Relaxed structures from a DFT study of Hf at the Σ3 (112)[1-10] symmetric tilt grain boundary in bcc Mo

They can include metastable forms and reference structures, such as a clean host or a free molecule. Learned potentials proposed many of the starting structures, and made any amorphous part.

A slab (HfMo119), relaxed in r2SCAN with the first 18 atoms held:
120
Lattice="8.9117 0 0 4.4559 8.186 0 0 0 37.14" pbc="T T F"
Mo 4.454 2.361 16.59
Mo 8.91 2.361 16.59
Mo 4.454 5.09 16.59
Mo 8.91 5.09 16.59
Mo 4.454 7.818 16.59
Mo 8.91 7.818 16.59
Mo 2.226 0.507 17.919
Mo 6.682 0.507 17.919
Mo 2.226 3.236 17.919
Mo 6.682 3.236 17.919
Mo 6.682 5.965 17.919
Mo 11.138 5.965 17.919
Mo 4.454 2.205 19.281
Mo 8.91 2.205 19.281
Mo 4.454 4.934 19.281
Mo 8.91 4.934 19.281
Mo 4.454 7.663 19.281
Mo 8.91 7.663 19.281
Mo 4.453 0.482 6.511
Mo 8.909 0.483 6.511
Mo 4.453 3.211 6.511
Mo 8.909 3.211 6.511
Mo 4.453 5.94 6.511
Mo 8.909 5.94 6.511
Mo 2.225 1.407 7.585
Mo 6.681 1.407 7.585
Mo 6.681 4.136 7.585
Mo 11.137 4.136 7.585
Mo 6.681 6.865 7.585
Mo 11.137 6.864 7.585
Mo 4.454 2.392 8.878
Mo 8.91 2.392 8.878
Mo 4.454 5.121 8.878
Mo 8.91 5.121 8.878
Mo 4.454 7.85 8.878
Mo 8.91 7.85 8.878
Mo 2.227 0.547 10.158
Mo 6.683 0.547 10.158
Mo 2.227 3.276 10.158
Mo 6.683 3.276 10.158
Mo 6.683 6.004 10.158
Mo 11.139 6.004 10.158
Mo 4.455 1.45 11.486
Mo 8.911 1.45 11.486
Mo 4.455 4.179 11.486
Mo 8.911 4.179 11.486
Mo 4.455 6.908 11.486
Mo 8.911 6.908 11.486
Mo 2.226 2.341 12.752
Mo 6.682 2.341 12.752
Mo 6.682 5.07 12.752
Mo 11.138 5.07 12.752
Mo 6.682 7.799 12.752
Mo 11.138 7.799 12.752
Mo 4.455 0.536 14.034
Mo 8.91 0.536 14.034
Mo 4.455 3.265 14.035
Mo 8.91 3.265 14.034
Mo 4.455 5.993 14.034
Mo 8.911 5.993 14.034
Mo 2.227 1.451 15.311
Mo 6.683 1.451 15.311
Mo 6.683 4.18 15.311
Mo 11.138 4.18 15.311
Mo 6.683 6.908 15.311
Mo 11.138 6.909 15.311
Mo 2.226 1.327 20.534
Mo 6.683 1.327 20.534
Mo 2.227 4.055 20.532
Mo 6.682 4.055 20.532
Mo 6.681 6.785 20.533
Mo 11.139 6.785 20.533
Mo 4.455 0.399 21.83
Mo 8.911 0.398 21.836
Mo 4.455 3.129 21.831
Mo 8.911 3.131 21.832
Mo 4.455 5.856 21.83
Mo 8.911 5.857 21.832
Mo 2.228 2.229 23.103
Mo 6.684 2.229 23.103
Mo 6.683 4.962 23.103
Mo 11.142 4.962 23.104
Mo 6.683 7.688 23.106
Mo 11.141 7.688 23.106
Mo 4.457 1.307 24.397
Mo 8.913 1.311 24.395
Mo 4.457 4.038 24.401
Mo 8.913 4.034 24.396
Mo 4.457 6.77 24.411
Mo 8.913 6.765 24.394
Mo 2.233 0.413 25.663
Mo 6.681 0.414 25.663
Mo 2.226 3.143 25.656
Mo 6.689 3.143 25.656
Mo 6.689 5.867 25.663
Mo 11.138 5.866 25.663
Mo 4.457 2.241 26.987
Mo 8.914 2.228 26.997
Mo 4.458 4.965 26.989
Mo 8.913 4.965 26.978
Mo 4.457 7.687 26.974
Mo 8.914 7.684 26.975
Mo 2.243 1.361 28.264
Mo 6.673 1.362 28.264
Mo 2.231 4.081 28.258
Mo 6.686 4.081 28.258
Mo 6.685 6.817 28.279
Mo 11.143 6.816 28.279
Mo 4.459 0.366 29.532
Mo 4.458 3.126 29.549
Mo 8.913 5.783 29.548
Mo 8.914 3.172 29.563
Mo 4.46 5.798 29.564
Hf 8.914 0.394 29.723
Mo 2.275 2.211 30.634
Mo 6.644 2.212 30.634
Mo 6.691 4.904 30.657
Mo 11.138 4.904 30.656
Mo 6.865 7.571 30.677
Mo 10.964 7.568 30.678

A slab (HfMo119), relaxed in r2SCAN with the first 18 atoms held:
120
Lattice="8.9117 0 0 4.4559 8.186 0 0 0 37.14" pbc="T T F"
Mo 4.454 2.361 16.59
Mo 8.91 2.361 16.59
Mo 4.454 5.09 16.59
Mo 8.91 5.09 16.59
Mo 4.454 7.818 16.59
Mo 8.91 7.818 16.59
Mo 2.226 0.507 17.919
Mo 6.682 0.507 17.919
Mo 2.226 3.236 17.919
Mo 6.682 3.236 17.919
Mo 6.682 5.965 17.919
Mo 11.138 5.965 17.919
Mo 4.454 2.205 19.281
Mo 8.91 2.205 19.281
Mo 4.454 4.934 19.281
Mo 8.91 4.934 19.281
Mo 4.454 7.663 19.281
Mo 8.91 7.663 19.281
Mo 4.452 0.482 6.511
Mo 8.908 0.482 6.511
Mo 4.452 3.211 6.511
Mo 8.908 3.211 6.511
Mo 4.452 5.939 6.511
Mo 8.908 5.939 6.511
Mo 2.224 1.407 7.586
Mo 6.68 1.407 7.586
Mo 6.68 4.135 7.586
Mo 11.136 4.135 7.586
Mo 6.68 6.864 7.586
Mo 11.136 6.864 7.586
Mo 4.454 2.392 8.879
Mo 8.91 2.392 8.879
Mo 4.454 5.121 8.879
Mo 8.91 5.121 8.879
Mo 4.454 7.849 8.879
Mo 8.91 7.849 8.879
Mo 2.226 0.546 10.158
Mo 6.682 0.546 10.158
Mo 2.226 3.275 10.158
Mo 6.682 3.275 10.158
Mo 6.682 6.004 10.158
Mo 11.138 6.004 10.158
Mo 4.454 1.45 11.486
Mo 8.91 1.45 11.486
Mo 4.454 4.179 11.486
Mo 8.91 4.179 11.486
Mo 4.454 6.907 11.486
Mo 8.91 6.907 11.486
Mo 2.226 2.341 12.752
Mo 6.682 2.341 12.752
Mo 6.682 5.07 12.752
Mo 11.138 5.07 12.752
Mo 6.682 7.798 12.752
Mo 11.138 7.798 12.752
Mo 4.454 0.536 14.034
Mo 8.91 0.536 14.035
Mo 4.454 3.264 14.035
Mo 8.91 3.265 14.034
Mo 4.454 5.993 14.034
Mo 8.91 5.993 14.034
Mo 2.226 1.451 15.311
Mo 6.682 1.451 15.311
Mo 6.682 4.179 15.311
Mo 11.138 4.179 15.311
Mo 6.682 6.908 15.311
Mo 11.138 6.908 15.311
Mo 2.226 1.325 20.535
Mo 6.683 1.327 20.534
Mo 2.226 4.055 20.533
Mo 6.682 4.055 20.534
Mo 6.683 6.782 20.535
Mo 11.138 6.782 20.535
Mo 4.454 0.399 21.834
Mo 8.911 0.399 21.834
Mo 4.454 3.127 21.832
Mo 8.912 3.128 21.832
Mo 4.455 5.859 21.831
Mo 8.91 5.859 21.831
Mo 2.227 2.231 23.1
Mo 6.683 2.227 23.108
Mo 6.684 4.953 23.112
Mo 11.14 4.957 23.104
Mo 6.684 7.688 23.11
Mo 11.139 7.685 23.104
Mo 4.463 1.306 24.399
Mo 8.905 1.306 24.399
Mo 4.452 4.041 24.39
Mo 8.916 4.041 24.39
Mo 4.454 6.759 24.4
Mo 8.915 6.759 24.4
Mo 2.228 0.403 25.641
Mo 6.685 0.396 25.663
Mo 2.229 3.143 25.662
Mo 6.684 3.135 25.679
Mo 6.684 5.862 25.668
Mo 11.14 5.872 25.659
Mo 4.507 2.256 26.968
Mo 8.861 2.256 26.968
Mo 4.458 4.965 26.995
Mo 8.911 4.965 26.994
Mo 4.447 7.684 27
Mo 8.921 7.685 26.999
Hf 2.228 1.348 28.281
Mo 6.685 1.357 28.289
Mo 6.685 4.098 28.288
Mo 11.141 4.119 28.27
Mo 6.685 6.765 28.277
Mo 11.141 6.797 28.284
Mo 4.484 0.352 29.595
Mo 8.885 0.352 29.595
Mo 4.445 3.121 29.587
Mo 8.924 3.122 29.586
Mo 4.454 5.826 29.587
Mo 8.915 5.827 29.587
Mo 6.684 7.598 30.641
Mo 6.685 2.207 30.653
Mo 6.686 4.894 30.679
Mo 11.14 4.865 30.697
Mo 11.141 7.64 30.658
Mo 2.229 2.333 30.76
